Relaxed surfaces of CoNi2Si6 (P-3m1)

Miller indices refer to the conventional cell with roughly a = 3.8 Å, c = 9.3 Å. A slab's termination, or an adsorbate's site, needn't be the most stable one. Unless it was free, the lattice is the bulk crystal's, which may come from another functional.

A (0001) slab (1 Co, 2 Ni and 6 Si atoms), relaxed in r2SCAN:
9
Lattice="3.7803 0 0 -1.8901 3.2738 0 0 0 21.6939" pbc="T T F"
Si 1.89 1.091 7.09
Ni 0 2.183 7.748
Si 0 0 8.557
Si 0 2.183 10.104
Co 0 0 10.847
Si 1.89 1.091 11.59
Si 0 0 13.137
Ni 1.89 1.091 13.946
Si 0 2.183 14.604

A (0001) slab with H added as an adsorbate (3 Co, 1 H, 6 Ni and 18 Si atoms), relaxed in r2SCAN with the first 15 atoms held:
28
Lattice="0 6.5477 0 -5.6704 3.2738 0 0 0 21.6939" pbc="T T F"
Si -1.89 1.091 5.84
Si -3.78 4.365 5.84
Si 0 4.365 5.84
Ni -3.78 2.183 6.498
Ni 0 2.183 6.498
Ni -1.89 5.456 6.498
Si 0 0 7.307
Si -1.89 3.274 7.307
Si -3.78 6.548 7.307
Si -3.78 2.183 8.854
Si 0 2.183 8.854
Si -1.89 5.456 8.854
Co 0 0 9.597
Co -1.89 3.274 9.597
Co -3.78 6.548 9.597
Si -1.891 1.091 10.336
Si -3.78 4.365 10.336
Si 0 4.366 10.336
Si 0 0.008 11.906
Si -1.884 3.27 11.906
Si -3.787 6.544 11.906
Ni -3.768 4.358 12.647
Ni 0 4.38 12.647
Ni -1.903 7.632 12.647
Si -3.78 2.183 13.343
Si -1.89 5.457 13.343
Si 0 2.183 13.353
H 0 2.183 14.845

A (0001) slab with H added as an adsorbate (3 Co, 1 H, 6 Ni and 18 Si atoms), relaxed in r2SCAN with the first 15 atoms held:
28
Lattice="0 6.5477 0 -5.6704 3.2738 0 0 0 21.6939" pbc="T T F"
Si -1.89 1.091 5.84
Si -3.78 4.365 5.84
Si 0 4.365 5.84
Ni -3.78 2.183 6.498
Ni 0 2.183 6.498
Ni -1.89 5.456 6.498
Si 0 0 7.307
Si -1.89 3.274 7.307
Si -3.78 6.548 7.307
Si -3.78 2.183 8.854
Si 0 2.183 8.854
Si -1.89 5.456 8.854
Co 0 0 9.597
Co -1.89 3.274 9.597
Co -3.78 6.548 9.597
Si -3.786 4.369 10.346
Si -5.664 7.64 10.333
Si -1.888 7.633 10.333
Si -5.654 3.269 11.879
Si -1.925 3.294 11.881
Si -3.768 6.536 11.879
Ni -1.873 1.086 12.673
Ni -5.657 7.627 12.673
Ni -3.771 4.36 12.769
Si -0.038 2.205 13.317
Si -1.834 5.456 13.352
Si -3.752 8.682 13.352
H -4.539 4.803 14.201

A (0001) slab with S added as an adsorbate (3 Co, 6 Ni, 1 S and 18 Si atoms), relaxed in r2SCAN with the first 15 atoms held:
28
Lattice="0 6.5477 0 -5.6704 3.2738 0 0 0 21.6939" pbc="T T F"
Si -1.89 1.091 5.84
Si -3.78 4.365 5.84
Si 0 4.365 5.84
Ni -3.78 2.183 6.498
Ni 0 2.183 6.498
Ni -1.89 5.456 6.498
Si 0 0 7.307
Si -1.89 3.274 7.307
Si -3.78 6.548 7.307
Si -3.78 2.183 8.854
Si 0 2.183 8.854
Si -1.89 5.456 8.854
Co 0 0 9.597
Co -1.89 3.274 9.597
Co -3.78 6.548 9.597
Si -3.78 4.365 10.342
Si -5.67 7.644 10.385
Si -1.894 7.636 10.385
Si -5.668 3.273 11.881
Si -1.894 3.276 11.877
Si -3.779 6.546 11.881
Ni -3.747 4.346 12.637
Ni -1.884 1.104 12.755
Ni -0.008 4.353 12.755
Si -1.876 5.473 13.402
Si -3.788 8.71 13.402
Si -5.654 5.447 13.499
S -4.203 4.609 14.869

A (0001) slab with S added as an adsorbate (3 Co, 6 Ni, 1 S and 18 Si atoms), relaxed in r2SCAN with the first 15 atoms held:
28
Lattice="0 6.5477 0 -5.6704 3.2738 0 0 0 21.6939" pbc="T T F"
Si -1.89 1.091 5.84
Si -3.78 4.365 5.84
Si 0 4.365 5.84
Ni -3.78 2.183 6.498
Ni 0 2.183 6.498
Ni -1.89 5.456 6.498
Si 0 0 7.307
Si -1.89 3.274 7.307
Si -3.78 6.548 7.307
Si -3.78 2.183 8.854
Si 0 2.183 8.854
Si -1.89 5.456 8.854
Co 0 0 9.597
Co -1.89 3.274 9.597
Co -3.78 6.548 9.597
Si -5.662 7.644 10.324
Si -3.786 4.367 10.393
Si -1.891 7.632 10.393
Si -5.664 3.282 11.88
Si -1.88 3.278 11.877
Si -3.768 6.546 11.879
Ni -5.623 7.665 12.597
Ni -3.791 4.39 12.778
Ni -1.871 7.613 12.778
Si -3.724 2.211 13.371
Si -0.036 2.247 13.493
Si -1.852 5.389 13.488
S -0.354 4.132 14.829

A (0001) slab with S added as an adsorbate (3 Co, 6 Ni, 1 S and 18 Si atoms), relaxed in r2SCAN with the first 15 atoms held:
28
Lattice="0 6.5477 0 -5.6704 3.2738 0 0 0 21.6939" pbc="T T F"
Si -1.89 1.091 5.84
Si -3.78 4.365 5.84
Si 0 4.365 5.84
Ni -3.78 2.183 6.498
Ni 0 2.183 6.498
Ni -1.89 5.456 6.498
Si 0 0 7.307
Si -1.89 3.274 7.307
Si -3.78 6.548 7.307
Si -3.78 2.183 8.854
Si 0 2.183 8.854
Si -1.89 5.456 8.854
Co 0 0 9.597
Co -1.89 3.274 9.597
Co -3.78 6.548 9.597
Si -3.78 4.365 10.29
Si -1.89 1.091 10.406
Si 0 4.365 10.406
Si -1.876 3.265 11.887
Si -0.014 6.539 11.887
Si -3.78 6.564 11.887
Ni -3.78 4.365 12.517
Ni -1.89 1.091 12.808
Ni 0 4.365 12.808
Si -3.78 2.243 13.471
Si -5.618 5.426 13.471
Si -1.943 5.426 13.471
S -3.78 4.365 14.785

A (0001) slab (3 Co, 6 Ni and 18 Si atoms), relaxed in HSE06+D4 with the first 15 atoms held:
27
Lattice="0 6.5477 0 -5.6704 3.2738 0 0 0 21.6939" pbc="T T F"
Si -1.89 1.091 5.84
Si -3.78 4.365 5.84
Si 0 4.365 5.84
Ni -3.78 2.183 6.498
Ni 0 2.183 6.498
Ni -1.89 5.456 6.498
Si 0 0 7.307
Si -1.89 3.274 7.307
Si -3.78 6.548 7.307
Si -3.78 2.183 8.854
Si 0 2.183 8.854
Si -1.89 5.456 8.854
Co 0 0 9.597
Co -1.89 3.274 9.597
Co -3.78 6.548 9.597
Si -1.89 1.091 10.329
Si -3.78 4.365 10.329
Si 0 4.365 10.329
Si 0 0 11.859
Si -1.89 3.274 11.859
Si -3.78 6.548 11.859
Ni -1.89 1.091 12.659
Ni -3.78 4.365 12.659
Ni 0 4.365 12.659
Si -3.78 2.183 13.292
Si 0 2.183 13.292
Si -1.89 5.456 13.292

A (0001) slab with H added as an adsorbate (3 Co, 1 H, 6 Ni and 18 Si atoms), relaxed in HSE06+D4 with the first 15 atoms held:
28
Lattice="0 6.5477 0 -5.6704 3.2738 0 0 0 21.6939" pbc="T T F"
Si -1.89 1.091 5.84
Si -3.78 4.365 5.84
Si 0 4.365 5.84
Ni -3.78 2.183 6.498
Ni 0 2.183 6.498
Ni -1.89 5.456 6.498
Si 0 0 7.307
Si -1.89 3.274 7.307
Si -3.78 6.548 7.307
Si -3.78 2.183 8.854
Si 0 2.183 8.854
Si -1.89 5.456 8.854
Co 0 0 9.597
Co -1.89 3.274 9.597
Co -3.78 6.548 9.597
Si -1.89 1.091 10.262
Si -3.78 4.365 10.262
Si 0 4.365 10.262
Si 0 0.009 11.868
Si -1.883 3.27 11.868
Si -3.788 6.543 11.868
Ni -3.768 4.358 12.575
Ni 0 4.38 12.575
Ni -1.903 7.632 12.575
Si -3.78 2.183 13.23
Si 0 2.183 13.209
Si -1.89 5.457 13.23
H 0 2.183 14.697

A (0001) slab with S added as an adsorbate (3 Co, 6 Ni, 1 S and 18 Si atoms), relaxed in HSE06+D4 with the first 15 atoms held:
28
Lattice="0 6.5477 0 -5.6704 3.2738 0 0 0 21.6939" pbc="T T F"
Si -1.89 1.091 5.84
Si -3.78 4.365 5.84
Si 0 4.365 5.84
Ni -3.78 2.183 6.498
Ni 0 2.183 6.498
Ni -1.89 5.456 6.498
Si 0 0 7.307
Si -1.89 3.274 7.307
Si -3.78 6.548 7.307
Si -3.78 2.183 8.854
Si 0 2.183 8.854
Si -1.89 5.456 8.854
Co 0 0 9.597
Co -1.89 3.274 9.597
Co -3.78 6.548 9.597
Si -5.661 7.644 10.286
Si -3.788 4.367 10.365
Si -1.894 7.63 10.365
Si -1.886 3.276 11.843
Si -5.668 3.288 11.85
Si -3.766 6.542 11.85
Ni -5.624 7.667 12.532
Ni -3.793 4.39 12.746
Ni -1.874 7.615 12.746
Si -3.733 2.21 13.308
Si -0.04 2.267 13.423
Si -1.838 5.378 13.421
S -0.355 4.142 14.745

A (0001) slab with S added as an adsorbate (3 Co, 6 Ni, 1 S and 18 Si atoms), relaxed in HSE06+D4 with the first 15 atoms held:
28
Lattice="0 6.5477 0 -5.6704 3.2738 0 0 0 21.6939" pbc="T T F"
Si -1.89 1.091 5.84
Si -3.78 4.365 5.84
Si 0 4.365 5.84
Ni -3.78 2.183 6.498
Ni 0 2.183 6.498
Ni -1.89 5.456 6.498
Si 0 0 7.307
Si -1.89 3.274 7.307
Si -3.78 6.548 7.307
Si -3.78 2.183 8.854
Si 0 2.183 8.854
Si -1.89 5.456 8.854
Co 0 0 9.597
Co -1.89 3.274 9.597
Co -3.78 6.548 9.597
Si -3.78 4.365 10.247
Si -1.89 1.091 10.378
Si 0 4.365 10.378
Si -1.872 3.263 11.855
Si -0.018 6.537 11.855
Si -3.78 6.568 11.855
Ni -3.78 4.365 12.449
Ni -1.89 1.091 12.783
Ni 0 4.365 12.783
Si -3.78 2.261 13.402
Si -5.602 5.417 13.402
Si -1.958 5.417 13.402
S -3.78 4.365 14.699
